Relaxed point defects in Zr2Ni3Si5 (Ibam)

Each is one defect in a periodic cell, named by the atoms that it adds and removes. Nearby atoms may have rearranged, and its site needn't be the most stable one. Unless it was free, the lattice is the bulk crystal's, which may come from another functional.

One Zr vacancy (Ni18Si30Zr11), relaxed in r2SCAN:
59
Lattice="-9.4914 0 0 0 10.6218 0 4.7457 -5.3109 -8.1987" pbc="T T T"
Si -0.075 -2.809 -6.874
Si -4.714 -2.452 -6.853
Si -0.072 -0.04 -6.858
Si -4.702 2.418 -6.864
Ni -4.775 0.022 -6.819
Si 0.005 2.867 -6.818
Si -4.764 5.299 -6.819
Ni 0.01 5.279 -6.837
Si -3.22 -1.128 -5.551
Zr 2.194 -1.392 -5.47
Si -6.256 1.141 -5.47
Zr -2.217 1.404 -5.453
Ni 1.067 1.421 -5.474
Ni -3.65 3.864 -5.489
Zr 2.517 3.922 -5.472
Si -1.492 4.19 -5.458
Si 1.467 6.463 -5.497
Zr -2.537 6.723 -5.477
Ni -5.85 6.777 -5.487
Ni -1.061 -1.438 -5.397
Si -4.735 -2.447 -4.111
Ni -4.735 -0.002 -4.108
Si -0.001 0.018 -4.059
Si -4.731 2.442 -4.13
Si 0.011 2.864 -4.088
Si -4.747 5.329 -4.139
Ni 0.011 5.309 -4.091
Si 0.014 7.753 -4.068
Ni -5.807 3.873 -2.802
Zr -2.229 -1.389 -2.726
Ni 1.095 -1.447 -2.71
Si -6.238 -1.121 -2.74
Si -3.279 1.152 -2.702
Zr -7.282 1.412 -2.721
Ni -1.104 1.467 -2.712
Zr -2.552 3.919 -2.728
Si -1.51 6.452 -2.729
Zr -6.962 6.715 -2.746
Ni -3.678 6.732 -2.724
Si 1.526 4.183 -2.648
Ni -4.735 -0.032 -1.361
Si -0.018 -0.011 -1.379
Ni -0.029 5.333 -1.38
Si -4.74 8.178 -1.38
Si -4.821 2.502 -1.325
Si 0.032 2.858 -1.346
Si -4.818 5.271 -1.341
Si 0.044 7.729 -1.335
Si -6.247 1.138 0
Ni -8.418 1.393 0
Zr -2.228 1.399 0
Ni -3.629 3.877 0
Si -1.473 4.186 0
Si -7.92 6.254 0
Zr -2.56 6.699 0
Ni -5.806 6.781 0
Zr -7.261 9.213 0
Ni -1.074 9.155 0
Si -3.23 9.488 0

One Ni vacancy (Ni17Si30Zr12), relaxed in r2SCAN:
59
Lattice="-9.4914 0 0 0 10.6218 0 4.7457 -5.3109 -8.1987" pbc="T T T"
Si -4.673 -2.557 -6.968
Si -0.05 -2.89 -6.863
Ni -0.023 5.321 -6.851
Si -4.661 5.396 -6.929
Ni -4.759 0.012 -6.832
Si -0.009 0.001 -6.822
Si -4.746 2.454 -6.834
Si 0.003 2.863 -6.837
Ni -1.092 -1.451 -5.478
Zr 2.224 -1.394 -5.487
Si -3.265 -1.147 -5.485
Zr -2.222 1.392 -5.456
Ni 1.09 1.452 -5.469
Ni -3.667 3.896 -5.488
Zr 2.558 3.924 -5.461
Si -1.491 4.179 -5.455
Si 1.514 6.448 -5.491
Zr -2.536 6.709 -5.517
Ni -5.792 6.754 -5.512
Si -6.239 1.142 -5.443
Si -4.744 -2.453 -4.108
Ni -4.727 0.007 -4.099
Si -0.004 -0.005 -4.115
Si -4.72 2.471 -4.097
Si 0.002 2.858 -4.091
Si -4.749 5.306 -4.083
Ni 0.019 5.318 -4.1
Si 0.025 7.782 -4.102
Si -1.493 6.453 -2.756
Zr -2.188 -1.387 -2.738
Ni 1.079 -1.414 -2.71
Si -6.237 -1.132 -2.743
Si -3.232 1.137 -2.707
Zr -7.282 1.399 -2.682
Ni -1.046 1.443 -2.687
Ni -5.837 3.86 -2.721
Zr -2.521 3.916 -2.712
Si 1.48 4.164 -2.714
Zr -6.968 6.703 -2.742
Ni -3.656 6.763 -2.73
Si -4.755 5.312 -1.376
Ni -0.013 5.323 -1.367
Si 0 7.765 -1.365
Si -4.743 8.174 -1.362
Ni -4.768 0.01 -1.347
Si 0.084 0.086 -1.27
Si -4.796 2.42 -1.336
Si 0.072 2.754 -1.23
Si -6.46 1.15 0
Zr -2.259 1.408 0
Zr -7.102 3.846 0
Ni -3.675 3.866 0
Si -1.504 4.171 0
Si -8.004 6.442 0
Ni -5.839 6.743 0
Zr -2.533 6.715 0
Zr -7.25 9.234 0
Ni -1.071 9.203 0
Si -3.242 9.5 0

One Si vacancy (Ni18Si29Zr12), relaxed in r2SCAN:
59
Lattice="-9.4914 0 0 0 10.6218 0 4.7457 -5.3109 -8.1987" pbc="T T T"
Zr 2.463 -3.934 -8.193
Ni 3.73 3.95 -8.155
Si 1.531 4.182 -8.197
Si 3.335 -1.225 -8.093
Ni -4.659 -2.574 -6.97
Si -4.591 5.659 -7.011
Si -0.045 -2.891 -6.87
Ni -0.047 5.296 -6.868
Si 0.002 -0.026 -6.833
Ni -4.759 0.138 -6.84
Si -4.758 2.459 -6.828
Si 0.006 2.861 -6.839
Si -3.325 -1.221 -5.637
Ni -1.106 -1.45 -5.477
Zr 2.206 -1.42 -5.473
Zr -2.25 1.374 -5.458
Ni 1.064 1.427 -5.469
Ni -3.716 3.959 -5.549
Si -1.522 4.163 -5.459
Si 1.467 6.399 -5.486
Zr -2.467 6.685 -5.48
Si -6.253 1.13 -5.432
Zr 2.52 3.876 -5.434
Ni -5.886 6.636 -5.432
Si -4.76 -2.488 -4.232
Ni -4.7 -0.001 -4.131
Si -0.03 -0.012 -4.102
Si -4.717 2.497 -4.122
Si -0.015 2.844 -4.09
Si -4.768 5.274 -4.054
Ni 0.007 5.283 -4.073
Si 0.008 7.767 -4.106
Zr -2.217 -1.394 -2.769
Si -6.206 -1.159 -2.78
Ni -3.665 6.767 -2.762
Ni 1.098 -1.438 -2.734
Si -3.231 1.133 -2.722
Zr -7.271 1.373 -2.693
Ni -1.035 1.457 -2.653
Ni -5.855 3.829 -2.7
Zr -2.499 3.908 -2.687
Si 1.444 4.13 -2.664
Si -1.495 6.449 -2.736
Zr -6.969 6.681 -2.732
Ni -4.771 -0.009 -1.365
Si -4.726 5.302 -1.392
Si -0.003 7.788 -1.353
Si -4.726 8.168 -1.375
Si 0.093 0.048 -1.327
Si -4.778 2.396 -1.337
Ni -0.02 5.353 -1.345
Si 0.141 2.67 -1.084
Si -6.494 1.142 -0.003
Zr -6.992 3.897 -0.024
Ni -3.649 3.857 -0.011
Si -7.985 6.456 -0.006
Ni -5.808 6.736 -0.007
Zr -2.499 6.701 -0.005
Zr -7.249 9.213 -0.015
